Relaxed surfaces of PaIrSn (F-43m)

Miller indices refer to the conventional cell with roughly a = 6.6 Å. A slab's termination, or an adsorbate's site, needn't be the most stable one. Unless it was free, the lattice is the bulk crystal's, which may come from another functional.

A (100) slab (10 Ir, 10 Pa and 10 Sn atoms), relaxed in r2SCAN:
30
Lattice="6.5943 0 0 0 6.5943 0 0 0 31.9857" pbc="T T F"
Ir 1.649 4.946 8.341
Sn 3.426 0.129 9.349
Sn 6.465 3.168 9.349
Pa 3.268 3.326 9.446
Pa 0.029 6.565 9.446
Ir 1.649 1.649 11.072
Ir 4.946 4.946 11.072
Sn 6.593 0.002 12.703
Pa 0.002 3.299 12.692
Sn 3.299 3.295 12.703
Pa 3.295 6.592 12.692
Ir 4.946 1.649 14.336
Ir 1.649 4.946 14.347
Pa 0 0 15.993
Sn 3.298 0 15.993
Pa 3.298 3.297 15.993
Sn 6.594 3.297 15.993
Ir 1.649 1.649 17.639
Ir 4.946 4.946 17.65
Pa 3.295 0.002 19.293
Pa 0.002 3.295 19.293
Sn 3.299 3.299 19.283
Sn 6.593 6.592 19.283
Ir 4.946 1.649 20.914
Ir 1.649 4.946 20.914
Pa 0.029 0.029 22.54
Pa 3.268 3.268 22.54
Sn 6.465 3.426 22.637
Sn 3.426 6.465 22.637
Ir 1.649 1.649 23.645

A (100) slab (5 Ir, 5 Pa and 5 Sn atoms), relaxed in r2SCAN with the first 6 atoms held:
15
Lattice="4.6629 0 0 0 4.6629 0 0 0 30.3371" pbc="T T F"
Pa 0 0 12.696
Sn 2.331 2.331 12.696
Ir 0 2.331 14.344
Sn 0 0 15.993
Pa 2.331 2.331 15.993
Ir 2.331 0 17.641
Ir 0 2.331 8.203
Sn 0 0 9.449
Pa 2.331 2.331 9.353
Ir 2.331 0 11.059
Pa 0 0 19.294
Sn 2.331 2.331 19.265
Ir 0 2.331 20.952
Pa 2.331 2.331 22.482
Sn 0 0 22.637

A (110) slab (7 Ir, 7 Pa and 7 Sn atoms), relaxed in r2SCAN:
21
Lattice="4.6629 0 0 0 6.5943 0 0 0 29.4886" pbc="T T F"
Sn 0 3.369 7.58
Pa 0 0.024 7.823
Ir 2.331 1.559 8.03
Pa 2.331 3.225 9.994
Ir 0 5.016 10.039
Sn 2.331 6.498 10.175
Pa 0 0.026 12.436
Ir 2.331 1.67 12.424
Sn 0 3.327 12.382
Sn 2.331 0.003 14.744
Pa 2.331 3.306 14.744
Ir 0 4.966 14.744
Pa 0 0.026 17.052
Ir 2.331 1.67 17.064
Sn 0 3.327 17.107
Sn 2.331 6.498 19.314
Ir 0 5.016 19.449
Pa 2.331 3.225 19.494
Ir 2.331 1.559 21.458
Pa 0 0.024 21.666
Sn 0 3.369 21.908

A (111) slab (4 Ir, 4 Pa and 4 Sn atoms), relaxed in r2SCAN with the first 6 atoms held:
12
Lattice="4.6629 0 0 -2.3314 4.0382 0 0 0 28.8252" pbc="T T F"
Sn 2.331 1.346 11.557
Ir 0 0 12.509
Pa 0 2.692 13.461
Sn 0 0 15.364
Ir 0 2.692 16.316
Pa 2.331 1.346 17.268
Sn 0 2.692 7.888
Ir 2.331 1.346 8.79
Pa 0 0 9.626
Sn 0 2.692 19.145
Ir 2.331 1.346 20.179
Pa 0 0 20.968

A (210) slab (20 Ir, 20 Pa and 20 Sn atoms), relaxed in r2SCAN:
60
Lattice="6.5943 0 0 0 14.7453 0 0 0 30.2453" pbc="T T F"
Ir 4.92 1.721 8.203
Sn 3.088 14.442 8.315
Sn 6.505 7.341 8.454
Pa 6.536 14.686 8.623
Pa 3.214 7.435 8.687
Ir 1.718 5.366 9.503
Ir 5.002 12.467 9.586
Sn 0.076 3.037 9.819
Pa 3.323 2.884 9.916
Pa 0.042 10.256 9.918
Sn 3.276 10.308 9.864
Ir 1.613 0.743 10.708
Ir 4.902 8.131 10.709
Pa 0.077 5.893 11.414
Pa 3.37 13.252 11.384
Sn 3.408 5.886 11.547
Sn 0.105 13.253 11.545
Ir 4.934 3.655 12.138
Ir 1.612 11.01 12.14
Sn 3.291 1.463 12.88
Pa 6.584 1.502 12.883
Sn 6.586 8.841 12.898
Pa 3.286 8.872 12.928
Ir 1.655 6.653 13.677
Ir 4.942 14.02 13.667
Sn 0.008 4.44 14.373
Pa 3.305 4.396 14.392
Pa 0.008 11.774 14.405
Sn 3.303 11.814 14.385
Ir 1.641 2.211 15.111
Ir 4.939 9.585 15.135
Pa 3.305 0.022 15.841
Pa 0.008 7.4 15.853
Sn 3.305 7.356 15.873
Sn 0.006 14.727 15.861
Ir 4.952 5.143 16.568
Ir 1.645 12.522 16.578
Pa 6.583 2.924 17.317
Sn 3.289 2.955 17.347
Pa 3.286 10.295 17.362
Sn 6.588 10.333 17.365
Ir 4.909 0.786 18.105
Ir 1.637 8.141 18.107
Sn 0.111 5.91 18.698
Sn 3.402 13.288 18.7
Pa 3.375 5.903 18.831
Pa 0.073 13.289 18.862
Ir 1.605 3.665 19.536
Ir 4.91 11.053 19.537
Pa 3.339 1.54 20.327
Pa 0.026 8.912 20.33
Sn 6.574 1.488 20.382
Sn 3.373 8.759 20.427
Ir 5.016 6.43 20.742
Ir 1.705 14.074 20.659
Pa 6.511 4.362 21.558
Pa 3.239 11.856 21.623
Sn 3.208 4.455 21.791
Sn 6.385 12.099 21.93
Ir 1.623 10.076 22.042
